Relaxed surfaces of Mn2C (Pbcn)

Miller indices refer to the conventional cell with roughly a = 4.5 Å, b = 5.7 Å, c = 4.9 Å. A slab's termination, or an adsorbate's site, needn't be the most stable one. Unless it was free, the lattice is the bulk crystal's, which may come from another functional.

A (111) slab with H added as an adsorbate (16 C, 1 H and 32 Mn atoms, net moment 68.8 μB), relaxed in RPBE with the first 24 atoms held:
49
Lattice="6.6373 0 0 2.9878 6.4374 0 0 0 25.2922" pbc="T T F"
Mn 3.554 4.289 5.973
Mn 7.386 3.814 6.517
Mn 5.322 1.904 6.596
C 7.263 1.861 6.715
C 8.7 5.321 6.739
Mn 2.518 1.682 7.079
C 5.417 6.162 7.324
Mn 0.515 0.058 7.351
C 3.92 3.003 7.449
Mn 7.303 6.183 7.74
Mn 5.276 4.336 7.995
Mn 2.585 4.127 8.407
Mn 7.11 2.368 8.733
Mn 4.351 2.137 9.173
Mn 2.276 0.246 9.356
C 4.231 0.244 9.637
C 5.732 3.442 9.671
Mn 9.169 6.433 9.802
Mn 7.112 4.769 10.106
C 0.92 1.295 10.31
C 2.412 4.528 10.302
Mn 4.359 4.5 10.59
Mn 2.303 2.616 10.769
Mn 6.193 2.371 11.246
Mn 4.092 0.68 11.544
Mn 1.355 0.434 12.027
Mn 8.922 4.986 12.197
C 2.734 1.756 12.485
C 4.226 4.959 12.491
Mn 6.165 4.721 12.685
Mn 4.112 3.055 12.982
C 7.541 6.04 13.11
C 6.051 2.813 13.159
Mn 1.364 2.785 13.439
Mn 5.921 0.917 13.6
Mn 3.208 0.698 14.078
Mn 4.084 5.356 14.393
Mn 8.018 5.118 14.783
Mn 5.95 3.291 15.085
C 6.396 0.055 15.255
Mn 3.182 3.006 15.519
C 7.875 3.304 15.455
Mn 1.179 1.354 15.666
C 3.071 1.178 16.092
C 4.566 4.245 16.078
Mn 5.006 1.005 16.275
Mn 5.914 5.675 16.342
Mn 3.1 5.405 16.857
H 5.604 0.127 17.662

A (111) slab (16 C and 32 Mn atoms, net moment 68.4 μB), relaxed in RPBE with the first 24 atoms held:
48
Lattice="6.6373 0 0 2.9878 6.4374 0 0 0 25.2922" pbc="T T F"
Mn 3.554 4.289 5.973
Mn 7.386 3.814 6.517
Mn 5.322 1.904 6.596
C 7.263 1.861 6.715
C 8.7 5.321 6.739
Mn 2.518 1.682 7.079
C 5.417 6.162 7.324
Mn 0.515 0.058 7.351
C 3.92 3.003 7.449
Mn 7.303 6.183 7.74
Mn 5.276 4.336 7.995
Mn 2.585 4.127 8.407
Mn 7.11 2.368 8.733
Mn 4.351 2.137 9.173
Mn 2.276 0.246 9.356
C 4.231 0.244 9.637
C 5.732 3.442 9.671
Mn 9.169 6.433 9.802
Mn 7.112 4.769 10.106
C 0.92 1.295 10.31
C 2.412 4.528 10.302
Mn 4.359 4.5 10.59
Mn 2.303 2.616 10.769
Mn 6.193 2.371 11.246
Mn 4.095 0.678 11.546
Mn 1.346 0.432 12.022
Mn 8.916 4.986 12.203
C 2.731 1.753 12.482
C 4.225 4.958 12.491
Mn 6.163 4.717 12.69
Mn 4.106 3.054 12.989
C 7.542 6.045 13.122
C 6.054 2.804 13.155
Mn 1.373 2.799 13.435
Mn 5.935 0.911 13.62
Mn 3.177 0.682 14.059
Mn 4.054 5.358 14.385
Mn 8.001 5.147 14.799
Mn 5.971 3.301 15.051
C 6.367 0.046 15.341
Mn 3.135 2.995 15.445
C 7.855 3.32 15.465
Mn 1.133 1.365 15.713
C 3.025 1.189 16.076
C 4.577 4.167 16.053
Mn 4.966 1.146 16.194
Mn 5.892 5.673 16.276
Mn 3.099 5.214 16.824
